Relaxed structures: amorphous SiO2/HfO2 with an oxide layer of 75% Lu and 25% Ce

Each slab has the added oxide between SiO2 below and HfO2 above. Learned potentials melted, quenched and relaxed it. DFT then relaxed only its middle, for up to 12 steps.

A slab (Ce2Hf24Lu6O109Si24), relaxed in r2SCAN:
165
Lattice="10.5 0 0 0 10.5 0 0 0 29" pbc="T T F"
O 7.487 4.775 5.059
O 4.785 4.361 5.168
O 6.222 2.207 5.331
O 2.153 3.563 5.528
O 9.976 4.324 5.492
O 9.567 6.902 5.524
Si 6.265 3.812 5.617
O 1.538 8.068 5.744
O 0.274 1.742 5.818
Si 8.825 5.439 5.822
O 9.984 9.557 5.913
O 6.051 10.086 5.891
O 8.296 1.01 5.985
Si 0.625 3.317 6.062
Si 3.409 4.463 6.051
O 2.889 5.972 6.073
O 4.306 8.141 6.148
Si 6.728 1.001 6.315
Si 10.488 8.053 6.262
Si 9.77 0.587 6.406
Si 2.859 7.511 6.513
Si 5.507 8.925 6.894
O 6.395 3.799 7.238
O 8.242 5.737 7.308
O 6.797 7.999 7.332
O 0.604 3.731 7.617
O 3.838 4.085 7.585
O 6.477 1.127 7.943
O 0.049 7.833 7.914
O 9.853 0.628 8.012
Si 7.15 6.618 8.125
O 2.609 7.785 8.096
Si 5.287 4.387 8.247
O 4.895 9.647 8.213
O 5.663 5.964 8.313
Si 1.275 8.111 8.948
Si 5.6 0.329 9.117
Si 0.714 3.258 9.1
Si 0.218 0.454 9.377
O 1.2 1.753 9.375
O 1.191 9.674 9.356
O 7.73 6.822 9.61
O 9.707 3.524 9.663
O 5.68 3.71 9.686
O 1.753 4.22 9.841
O 4.448 1.152 10.048
O 6.652 10.379 10.236
O 1.229 7.197 10.251
O 9.765 0.511 10.664
Si 6.414 3.757 11.138
Si 9.444 3.945 11.18
Si 7.746 6.402 11.161
O 7.982 3.086 11.437
Si 1.897 4.062 11.438
O 9.058 5.474 11.443
Lu 7.969 0.646 11.546
Si 4.195 1.81 11.528
O 6.542 5.318 11.524
O 2.976 2.873 11.692
Si 1.735 7.014 11.797
O 2.393 5.489 11.92
O 5.586 2.629 11.972
O 0.345 3.645 11.995
O 7.736 7.752 11.993
O 2.852 8.083 12.216
O 0.435 6.993 12.72
O 3.974 0.751 12.766
O 8.558 9.971 13.283
Si 7.702 8.517 13.467
Lu 4.253 8.205 13.725
O 6.179 8.939 13.695
O 4.408 6.07 13.834
O 1.612 1.278 13.974
Si 3.167 0.887 14.204
Lu 10.341 0.209 14.493
O 8.392 7.533 14.513
O 1.836 5.092 14.563
Lu 10.242 6.612 14.565
Si 3.303 5.753 14.906
O 3.252 9.904 14.948
O 0.505 8.527 15.002
O 3.721 2.085 15.169
O 10.028 2.375 15.226
O 7.161 4.355 15.67
O 3.127 7.235 15.672
Ce 1.519 3.271 15.755
O 3.735 4.688 16.094
Lu 5.446 3.222 16.156
O 10.269 4.897 16.223
Hf 1.898 8.913 16.268
O 0.682 0.096 16.36
O 7.148 1.802 16.409
Hf 8.659 3.384 16.37
O 1.484 7.382 17.753
O 2.03 2.056 17.939
O 5.094 2.119 18.015
O 9.061 2.109 18.003
O 5.556 4.637 18.05
O 5.494 7.255 18.036
O 1.725 4.685 18.059
Ce 3.631 6.036 18.058
O 8.797 7.135 18.059
O 8.71 10 18.139
Hf 7.122 0.805 18.18
O 8.681 4.598 18.172
O 2.21 9.824 18.154
O 5.362 10.1 18.158
Lu 0.144 0.693 18.325
Hf 10.483 5.928 18.313
Hf 7.103 6.041 18.528
Hf 3.647 0.797 18.605
Hf 1.862 3.349 19.646
Hf 8.82 8.617 19.622
Hf 5.397 8.666 19.635
O 7.104 2.207 19.678
Hf 8.925 3.265 19.723
Hf 5.347 3.381 19.679
O 3.534 7.506 19.68
Hf 1.76 8.523 19.699
O 0.082 7.374 19.842
O 0.198 2.23 19.936
O 3.579 2.192 20.047
O 3.636 4.727 20.002
O 0.046 4.752 20.039
O 7.108 7.454 19.96
O 0.143 9.896 20.075
O 7.08 9.966 20.113
O 7.061 4.746 20.15
O 3.679 9.998 20.181
O 1.858 3.581 21.782
O 5.36 3.578 21.78
O 8.855 3.58 21.779
O 1.862 8.831 21.786
O 5.356 8.829 21.78
O 8.857 8.829 21.783
O 1.858 0.859 21.978
O 5.356 0.857 21.979
O 8.857 0.856 21.977
O 1.859 6.109 21.977
O 5.358 6.106 21.974
O 8.858 6.108 21.977
Hf 0.107 4.996 22.264
Hf 3.608 4.995 22.263
Hf 7.107 4.995 22.263
Hf 0.107 10.246 22.267
Hf 3.607 10.244 22.268
Hf 7.106 10.245 22.265
Hf 1.858 2.332 23.367
Hf 5.357 2.332 23.367
Hf 8.856 2.332 23.364
Hf 1.86 7.58 23.369
Hf 5.358 7.581 23.365
Hf 8.858 7.581 23.368
O 0.105 3.628 23.738
O 3.609 3.627 23.738
O 7.108 3.629 23.741
O 0.107 8.877 23.742
O 3.611 8.876 23.744
O 7.105 8.878 23.739
O 0.107 1.187 23.791
O 3.606 1.185 23.793
O 7.108 1.186 23.789
O 0.109 6.435 23.791
O 3.609 6.434 23.789
O 7.108 6.435 23.789

A slab (Ce2Hf24Lu6O109Si24), relaxed in r2SCAN:
165
Lattice="10.5 0 0 0 10.5 0 0 0 30" pbc="T T F"
O 8.5 3.417 5.324
O 6.526 1.433 5.842
Si 7.221 2.867 6.243
O 3.839 0.305 6.412
O 5.876 3.805 6.456
Si 9.366 3.855 6.713
Si 5.399 0.698 6.808
O 0.466 3.497 6.933
O 9.153 5.465 6.865
O 6.089 9.77 7.076
O 1.533 9.385 7.263
Si 2.679 0.043 7.559
O 8.234 2.994 7.595
O 3.312 3.668 7.556
O 7.688 7.738 7.654
O 1.906 1.447 7.791
Si 4.943 3.433 7.767
Si 1.785 3.06 7.858
O 5.182 1.82 7.998
Si 8.811 6.591 7.986
O 10.291 7.312 8.178
Si 6.584 8.789 8.243
Si 1.046 8.331 8.442
O 5.672 4.279 8.946
O 2.461 7.602 8.885
O 5.242 8.067 8.866
O 3.459 9.999 8.905
O 8.081 5.749 9.184
O 7.314 9.8 9.292
O 1.367 3.552 9.354
Si 3.756 8.474 9.437
O 0.505 9.265 9.656
Si 7.008 4.658 9.885
O 8.195 3.696 10.401
O 8.009 1.275 10.715
Si 7.668 10.231 10.827
Si 1.163 3.075 10.856
O 3.952 8.566 11.012
O 2.244 1.939 11.175
O 10.271 2.392 11.198
Si 0.089 9.088 11.192
O 6.247 4.826 11.348
Si 8.686 2.539 11.383
O 9.013 9.495 11.385
O 3.097 6.365 11.616
O 1.357 4.396 11.75
O 0.26 7.627 11.787
O 6.443 10.171 11.908
O 1.187 10.095 11.997
O 3.922 0.372 12.149
Si 2.375 0.785 12.269
O 5.799 2.25 12.319
O 3.909 3.974 12.262
Si 3.857 7.624 12.323
Si 2.702 5.024 12.36
Si 5.514 3.855 12.467
Si 5.413 0.695 12.677
O 8.439 2.733 12.986
O 5.263 7.137 12.954
Lu 9.848 6.513 13.326
O 3.03 8.295 13.505
O 2.027 1.034 13.825
O 2.336 5.437 13.893
O 5.918 4.357 13.963
O 10.113 4.519 13.951
Lu 1.432 9.321 14.133
O 5.42 0.446 14.291
Si 9.367 3.173 14.276
O 7.989 6.837 14.288
O 10.269 8.159 14.516
Hf 6.124 6.41 14.568
O 10.162 1.872 14.859
O 3.439 3.263 15.02
Si 2.909 4.792 15.252
O 8.405 3.444 15.647
O 7.835 9.873 15.603
O 4.227 5.581 15.77
Ce 1.873 1.919 16.01
O 5.82 7.91 15.969
O 2.262 10.045 15.979
Hf 5.942 9.969 15.953
Lu 8.978 8.114 16.118
Lu 5.418 3.299 16.173
O 1.707 4.64 16.338
O 6.793 5.287 16.321
Lu 8.857 1.119 16.54
O 1.228 7.625 16.627
Si 8.268 4.732 16.709
O 9.447 5.857 16.754
O 6.627 1.369 16.886
Si 2.081 8.906 17.124
O 9.977 9.817 17.102
O 3.628 2.308 17.387
O 0.281 2.243 17.456
Lu 4.87 6.491 17.644
O 3.494 8.244 17.61
Hf 0.976 5.938 17.733
O 5.178 10.077 17.918
O 5.275 4.24 18.131
O 8.168 3.965 18.157
O 1.722 9.701 18.483
O 7.779 9.033 18.59
O 2.867 5.684 18.704
O 8.652 0.976 18.826
O 6.587 6.38 18.931
Hf 6.643 0.51 18.981
O 0.064 7.621 18.974
Hf 10.047 9.716 19.083
Hf 4.105 2.934 19.228
O 0.106 5.012 19.29
Hf 3.786 9.342 19.36
Ce 10.084 2.84 19.477
O 6.026 2.287 19.626
Hf 6.973 4.526 19.733
O 3.701 0.913 19.802
O 4.494 7.505 19.905
O 0.428 0.844 20.079
Hf 7.151 7.928 20.124
O 2.199 3.026 20.301
O 5.779 9.595 20.446
Hf 3.452 5.994 20.633
O 8.286 6.15 20.596
Hf 10.228 6.622 20.632
O 4.989 4.467 20.722
O 8.567 3.599 20.781
O 8.975 8.794 20.808
O 2.168 9.454 20.886
Hf 2.183 1.065 20.983
O 1.632 6.104 21.168
O 0.015 2.438 22.473
O 3.512 2.431 22.475
O 7.009 2.435 22.477
O 0.013 7.688 22.474
O 3.514 7.683 22.466
O 7.014 7.686 22.47
O 0.012 4.965 22.671
O 3.513 4.957 22.662
O 7.015 4.961 22.665
O 0.015 10.214 22.66
O 3.515 10.209 22.668
O 7.016 10.214 22.663
Hf 1.76 3.846 22.957
Hf 5.263 3.842 22.956
Hf 8.764 3.849 22.958
Hf 1.764 9.097 22.952
Hf 5.265 9.096 22.952
Hf 8.765 9.097 22.953
Hf 3.515 6.43 24.05
Hf 0.015 1.181 24.055
Hf 3.514 1.18 24.059
Hf 7.015 1.179 24.058
Hf 0.014 6.435 24.059
Hf 7.015 6.433 24.053
O 1.76 2.473 24.431
O 5.26 2.475 24.435
O 8.766 2.473 24.428
O 1.766 7.725 24.425
O 5.263 7.725 24.424
O 8.763 7.727 24.426
O 1.763 0.031 24.481
O 5.267 0.033 24.48
O 8.765 0.032 24.481
O 1.766 5.284 24.482
O 5.264 5.284 24.476
O 8.762 5.285 24.487

A slab (Ce2Hf24Lu6O109Si24), relaxed in r2SCAN:
165
Lattice="10.5 0 0 0 10.5 0 0 0 29" pbc="T T F"
O 1.021 2.878 5.34
O 8.848 3.365 5.32
O 9.662 0.844 5.471
O 3.728 3.622 5.506
O 1.872 5.429 5.527
O 8.555 5.945 5.55
O 8.934 8.699 5.468
O 5.6 1.878 5.808
O 6.349 4.383 5.802
Si 10.038 2.383 5.86
Si 2.183 3.877 5.936
Si 7.954 4.515 6.066
O 3.03 7.819 6.154
Si 8.817 10.15 6.203
Si 5.149 3.364 6.254
Si 9.135 7.288 6.269
O 4.617 9.996 6.323
O 7.244 10.468 6.319
O 0.26 7.228 6.447
Si 1.817 6.752 6.482
Si 5.798 0.552 6.699
Si 4.233 8.568 6.989
O 5.679 7.827 7.184
O 10.024 2.492 7.488
O 2.139 3.711 7.557
O 8.223 7.359 7.628
O 8.171 4.303 7.682
O 9.385 9.998 7.704
O 4.959 3.397 7.882
O 2.187 6.271 7.994
O 5.723 0.973 8.281
Si 9.48 3.697 8.43
Si 6.803 7.678 8.353
O 0.044 4.913 8.533
O 3.749 8.803 8.503
O 1.15 9.013 8.501
Si 1.66 4.864 8.589
Si 10.202 9.527 8.985
Si 5.4 2.366 9.081
O 6.894 8.968 9.321
O 6.474 6.413 9.361
Si 2.454 8.751 9.464
O 10.494 0.367 9.896
O 9.186 3.168 9.918
O 9.374 8.553 9.935
O 6.649 2.885 9.976
O 2.15 4.83 10.114
O 4.257 2.209 10.195
O 2.55 7.424 10.344
Si 7.923 8.864 10.575
O 2.309 9.891 10.617
Si 7.905 3.307 10.892
Si 1.16 0.475 11
Si 1.766 6.175 11.002
Si 6.672 6.162 10.957
O 1.909 1.893 11.054
O 0.214 6.384 11.181
O 7.73 4.917 11.299
O 7.597 7.463 11.449
Si 3.455 2.026 11.585
O 7.782 9.964 11.693
O 5.381 6.054 11.847
O 4.045 0.657 12.316
O 8.166 2.485 12.264
O 0.555 0.352 12.519
O 2.455 5.981 12.454
O 3.4 3.222 12.66
O 0.07 3.938 12.676
Lu 9.494 6.021 12.838
O 9.74 8.252 13.033
O 5.541 8.896 13.156
Hf 10.062 2.114 13.367
Lu 4.318 6.879 13.424
Hf 7.823 8.79 13.411
Si 4.296 9.933 13.382
O 3.038 8.866 13.527
Hf 1.912 4.293 13.568
Lu 0.901 9.109 13.886
O 7.903 6.863 14.137
O 8.804 0.372 14.157
O 1.297 2.482 14.409
Ce 7.125 1.948 14.492
O 0.423 5.658 14.647
O 3.262 5.324 14.659
O 4.506 0.217 14.809
O 8.877 2.867 14.841
O 5.69 3.222 15.237
O 5.51 6.338 15.327
O 7.319 9.178 15.34
O 0.884 0.051 15.547
O 0.069 8.05 15.701
Hf 4.601 4.72 15.916
Ce 2.447 1.387 15.993
Si 0.21 6.473 16.034
Lu 7.353 7.124 16.217
Lu 9.283 10.131 16.227
O 2.783 3.495 16.515
Lu 5.703 10.048 16.545
O 7.314 0.993 16.799
O 9.404 5.899 16.92
O 1.498 6.202 17.094
O 4.117 0.899 17.274
O 5.87 8.192 17.466
O 8.6 8.58 17.529
O 4.277 4.964 17.885
O 9.665 1.006 17.961
O 3.297 8.054 18.035
O 7.112 4.838 18.172
Hf 2.335 4.155 18.358
Si 1.994 7.2 18.363
O 1.929 1.874 18.525
O 0.308 3.873 18.645
Hf 8.975 4.907 18.681
Hf 7.461 1.208 18.8
O 0.762 8.167 18.757
O 5.879 10.4 18.948
Hf 4.18 1.297 19.217
O 5.952 2.524 19.172
Hf 4.891 8.416 19.172
Hf 9.402 8.401 19.249
Hf 0.084 1.94 19.328
Hf 5.483 4.687 19.403
O 2.352 6.044 19.454
O 8.65 2.907 19.643
O 5.527 6.621 19.727
O 8.729 6.574 19.73
O 3.542 3.295 19.774
O 8.524 10.163 19.827
O 3.468 10.051 19.855
O 4.614 1.328 21.421
O 9.861 1.325 21.401
O 4.612 4.826 21.42
O 9.862 4.82 21.405
O 4.615 8.322 21.419
O 9.862 8.326 21.403
O 2.086 1.324 21.608
O 7.333 1.321 21.605
O 2.088 4.82 21.611
O 7.333 4.823 21.598
O 2.089 8.325 21.61
O 7.334 8.321 21.595
Hf 3.204 3.072 21.906
Hf 8.451 3.072 21.883
Hf 3.205 6.574 21.904
Hf 8.452 6.572 21.883
Hf 3.203 10.075 21.903
Hf 8.45 10.072 21.882
Hf 0.61 1.322 22.991
Hf 5.869 1.32 23.002
Hf 0.614 4.819 22.993
Hf 5.869 4.822 23
Hf 0.613 8.323 22.991
Hf 5.871 8.319 22.998
O 1.761 3.069 23.427
O 4.575 3.076 23.38
O 7.017 3.073 23.416
O 9.819 3.071 23.358
O 1.76 6.572 23.42
O 4.574 6.573 23.379
O 7.018 6.572 23.414
O 9.82 6.573 23.357
O 1.759 10.072 23.424
O 4.573 10.075 23.375
O 7.017 10.066 23.416
O 9.818 10.078 23.357

A slab (Ce2Hf24Lu6O109Si24), relaxed in r2SCAN:
165
Lattice="10.5 0 0 0 10.5 0 0 0 29" pbc="T T F"
O 0.058 4.29 5.038
O 0.013 8.662 5.03
O 9.067 2.102 5.147
O 8.322 10.027 5.109
O 1.52 6.485 5.281
O 8.272 7.332 5.304
O 6.614 1.457 5.428
O 2.605 4.09 5.403
O 2.578 8.879 5.37
O 8.034 4.657 5.5
Si 9.26 3.594 5.707
Si 9.034 8.709 5.68
Si 8.101 0.973 5.783
Si 1.323 4.971 5.778
Si 1.286 8.006 5.758
O 4.821 10.1 5.793
O 4.25 2.17 5.887
O 4.728 7.453 5.924
O 4.949 4.838 6.226
Si 3.943 8.838 6.22
Si 5.319 1.043 6.283
Si 3.852 3.66 6.316
Si 8.076 6.075 6.307
Si 5.199 6.271 6.93
O 6.773 6.34 7.191
O 9.481 3.463 7.324
O 9.126 8.83 7.304
O 8.233 0.871 7.406
O 1.112 4.947 7.406
O 9.29 6.03 7.389
O 1.049 8.034 7.371
O 3.565 8.89 7.799
O 5.707 0.946 7.874
O 3.523 3.583 7.876
Si 10.117 4.784 8.028
Si 10.39 8.672 8.307
O 4.507 6.543 8.378
O 0.129 10.297 8.376
Si 7.152 0.854 8.625
O 1.491 1.993 8.652
Si 4.061 7.957 9.052
Si 2.723 2.942 9.153
Si 0.64 0.869 9.432
O 7.587 2.257 9.437
O 9.699 4.328 9.526
O 7.247 10.116 9.6
O 0.156 8.155 9.816
O 5.427 8.307 9.849
O 2.057 4.148 10.041
Si 8.927 2.941 10.098
O 2.811 8.006 10.096
O 9.994 1.706 10.217
O 3.558 2.037 10.257
O 1.518 10.424 10.443
Si 1.464 8.798 10.63
Si 6.39 9.294 10.698
O 5.291 10.229 11.474
O 8.584 3.502 11.577
Si 1.819 4.16 11.647
O 7.434 8.805 11.799
Si 3.428 1.928 11.905
O 0.408 4.817 12.11
O 1.926 2.611 12.22
O 1.354 8.543 12.193
O 2.973 5.02 12.352
O 4.621 2.656 12.617
O 3.252 0.447 12.725
Si 9.394 4.416 12.659
Si 4.568 9.919 12.882
O 8.67 5.839 12.979
Lu 2.386 6.846 13.232
O 3.755 8.549 13.247
Ce 7.958 9.477 13.848
O 0.094 0.227 13.98
O 9.557 3.513 13.984
Lu 4.487 4.242 14.012
O 6.658 4.658 14.095
Hf 1.73 9.721 14.082
O 5.614 9.865 14.098
Si 7.592 5.98 14.225
O 6.771 7.408 14.177
O 3.928 6.301 14.58
O 1.12 7.877 14.608
Lu 0.689 2.257 14.768
O 7.949 0.775 14.861
O 2.572 3.44 15.12
Hf 4.893 7.94 15.229
O 2.202 0.692 15.461
Ce 7.625 2.965 15.572
O 8.383 5.969 15.634
O 5.285 3.057 15.661
O 8.916 8.701 15.689
O 3.208 8.89 15.965
O 9.772 2.215 16.343
Hf 3.583 2.706 16.649
O 5.848 6.419 16.562
Lu 0.505 7.55 16.602
O 6.155 8.903 16.589
Lu 9.129 0.163 16.752
Hf 7.7 7.47 16.999
O 4.377 0.912 17.208
O 7.213 1.307 17.349
Hf 2.563 10.296 17.297
O 0.623 9.537 17.433
O 7.248 3.821 17.515
O 1.79 6.172 17.512
O 1.932 1.88 17.772
O 9.499 6.813 17.856
O 4.002 4.154 18.018
Hf 5.946 10.383 17.967
Hf 5.848 5.197 18.127
O 8.065 9.26 18.243
O 3.99 9.356 18.626
O 9.326 1.102 18.822
O 7.273 6.456 18.827
Hf 2.722 5.498 18.971
O 4.51 6.545 19.033
Hf 0.448 2.249 19.091
Hf 7.709 2.411 19.12
O 9.362 3.763 19.272
Hf 9.12 5.965 19.639
Lu 9.65 9.47 19.724
O 6.268 0.651 19.784
O 1.651 3.958 19.84
O 1.07 0.366 19.872
O 6.497 4.005 19.932
Hf 4.018 8.181 20.138
O 10.281 7.522 20.241
O 2.397 7.024 20.395
O 8.018 1.773 21.121
O 0.119 2.177 21.258
O 3.053 9.615 21.289
O 10.273 5.353 21.402
O 8.053 6.492 21.459
O 8.225 9.323 21.515
O 4.636 5.707 21.575
O 5.541 9.081 21.656
Hf 1.144 3.875 21.821
Hf 6.128 4.188 21.842
Hf 6.57 0.426 21.924
Hf 1.43 0.53 21.856
O 5.433 2.266 21.996
Hf 1.036 7.137 22.078
O 0.578 9.106 22.192
O 2.457 2.426 22.348
Hf 6.708 7.61 22.604
Hf 9.128 2.111 22.766
O 2.072 5.332 22.827
O 7.761 3.606 22.888
Hf 8.916 5.419 22.984
Hf 3.916 9.246 23.059
Hf 9.301 9.39 23.225
O 6.638 5.682 23.29
O 2.619 7.66 23.285
O 7.95 0.568 23.432
O 10.449 0.662 23.377
Hf 4.043 2.017 23.429
O 10.224 3.8 23.409
Hf 3.926 5.919 23.39
O 5.234 0.327 23.55
O 9.999 7.079 23.47
O 2.721 0.309 23.589
O 5.005 7.632 23.823
O 4.373 3.967 23.904
O 7.767 8.368 23.996

A slab (Ce2Hf24Lu6O109Si24), relaxed in r2SCAN:
165
Lattice="10.5 0 0 0 10.5 0 0 0 29" pbc="T T F"
O 4.976 3.59 5.316
O 7.311 4.863 5.367
O 5.118 6.359 5.376
O 6.064 8.851 5.428
O 5.819 0.955 5.517
O 8.28 0.032 5.648
O 8.697 2.614 5.622
O 0.345 1.408 5.694
O 3.318 1.573 5.794
Si 5.746 4.946 5.832
O 3.46 8.271 6.031
Si 4.845 2.131 6.067
O 9.864 5.05 6.125
Si 5.002 7.804 6.105
Si 6.719 10.214 6.053
Si 9.296 1.217 6.198
Si 8.514 4.124 6.179
Si 1.825 1.175 6.372
O 1.703 10.051 6.377
O 1.164 7.209 6.583
Si 2.095 8.552 6.857
Si 0.31 5.913 7.157
O 5.679 4.941 7.465
O 5.481 2.404 7.578
O 1.847 2.175 7.66
O 7.958 3.794 7.676
O 5.318 7.782 7.705
O 6.62 9.999 7.69
O 9.252 0.925 7.827
O 1.253 4.799 7.889
Si 6.4 3.652 8.149
O 9.771 6.56 8.182
O 2.117 8.838 8.456
Si 1.799 3.466 8.638
Si 5.643 9.071 8.639
O 8.858 8.914 8.856
O 4.357 10.012 8.957
Si 8.915 0.069 9.167
Si 9.369 7.464 9.441
O 3.109 3.837 9.517
O 0.591 3.045 9.617
O 6.433 3.251 9.737
Si 3.091 9.24 9.664
O 7.593 0.749 9.88
O 6.289 8.612 10.01
O 10.143 0.537 10.21
O 8.316 6.575 10.304
O 0.184 7.629 10.396
Si 6.517 1.776 10.489
O 3.516 7.96 10.511
Si 10.477 2.065 10.697
O 5.075 1.241 10.838
O 5.862 5.638 10.813
O 2.404 10.254 10.802
O 9.072 2.729 11.092
Ce 4.154 4.403 11.289
Si 7.331 5.988 11.432
Lu 5.257 8.067 11.695
O 0.893 2.383 12.032
Si 0.249 7.534 12.004
O 6.851 2.284 12.138
O 8.011 4.731 12.213
Si 2.407 9.773 12.349
Si 8.226 3.145 12.383
O 3.746 5.867 12.635
O 0.732 6.102 12.608
O 6.919 7.012 12.603
O 9.463 8.174 12.648
O 1.523 8.441 12.574
O 3.497 2.508 12.725
O 6.414 9.752 12.706
Lu 5.118 0.853 12.914
O 3.862 9.419 13.003
Si 2.012 2.051 13.176
O 1.892 0.442 13.359
O 9.009 2.892 13.756
Lu 0.139 4.465 13.821
Ce 7.788 8.653 13.904
Lu 2.434 6.949 14.009
O 1.518 2.844 14.49
O 8.831 10.466 14.922
O 9.33 5.505 14.972
O 5.058 0.818 15.252
O 1.718 5.423 15.294
O 6.085 8.282 15.312
O 0.956 8.135 15.502
O 3.972 3.21 15.702
Lu 8.922 1.934 15.767
O 6.693 2.961 15.841
O 3.441 7.632 15.805
O 8.638 7.858 15.804
Si 5.238 2.265 16.031
Hf 4.558 9.306 15.956
Hf 9.944 9.325 16.183
Hf 2.202 3.741 16.411
O 10.415 3.659 16.441
Si 9.658 5.136 16.466
O 0.133 0.821 16.706
Hf 1.841 7.147 17.091
Lu 7.089 7.636 17.282
O 3.15 9.988 17.336
O 8.319 5.093 17.416
O 0.044 6.076 17.497
O 5.266 2.171 17.685
O 2.818 5.21 17.716
O 5.477 9.031 17.685
O 8.201 2.21 17.813
O 5.797 5.64 17.826
O 8.54 9.47 17.761
O 2.404 2.301 17.985
Hf 6.724 3.783 18.029
O 0.666 8.923 17.964
Hf 1.531 0.396 18.094
O 3.011 7.542 18.73
Hf 4.278 5.837 19.102
O 8.197 7.309 19.168
Hf 4.169 9.194 19.24
Hf 4.046 1.928 19.329
Hf 9.343 5.688 19.314
Hf 9.567 8.901 19.309
Hf 9.351 2.398 19.378
O 10.387 0.501 19.631
O 5.056 3.844 19.64
O 2.769 0.316 19.72
O 0.075 3.899 19.689
O 7.948 3.945 19.662
O 5.315 0.431 19.783
O 5.264 7.466 19.836
O 0.129 7.232 19.861
O 4.114 2.146 21.424
O 9.365 2.142 21.423
O 4.116 5.639 21.419
O 9.363 5.644 21.419
O 4.113 9.155 21.416
O 9.362 9.154 21.415
O 1.389 2.144 21.622
O 6.639 2.14 21.613
O 1.386 5.641 21.616
O 6.637 5.637 21.619
O 1.387 9.145 21.612
O 6.636 9.14 21.616
Hf 0.27 0.394 21.907
Hf 5.52 0.391 21.905
Hf 0.273 3.89 21.91
Hf 5.521 3.887 21.91
Hf 0.274 7.394 21.903
Hf 5.526 7.389 21.906
Hf 2.857 2.142 23.01
Hf 8.104 2.138 23.005
Hf 2.859 5.641 23.001
Hf 8.109 5.638 23.004
Hf 2.858 9.146 23
Hf 8.109 9.142 23.001
O 1.705 0.391 23.434
O 4.147 0.394 23.378
O 6.953 0.391 23.43
O 9.396 0.39 23.38
O 1.708 3.895 23.436
O 4.149 3.893 23.382
O 6.956 3.886 23.435
O 9.396 3.893 23.378
O 1.712 7.393 23.424
O 4.15 7.394 23.371
O 6.962 7.389 23.431
O 9.401 7.395 23.372
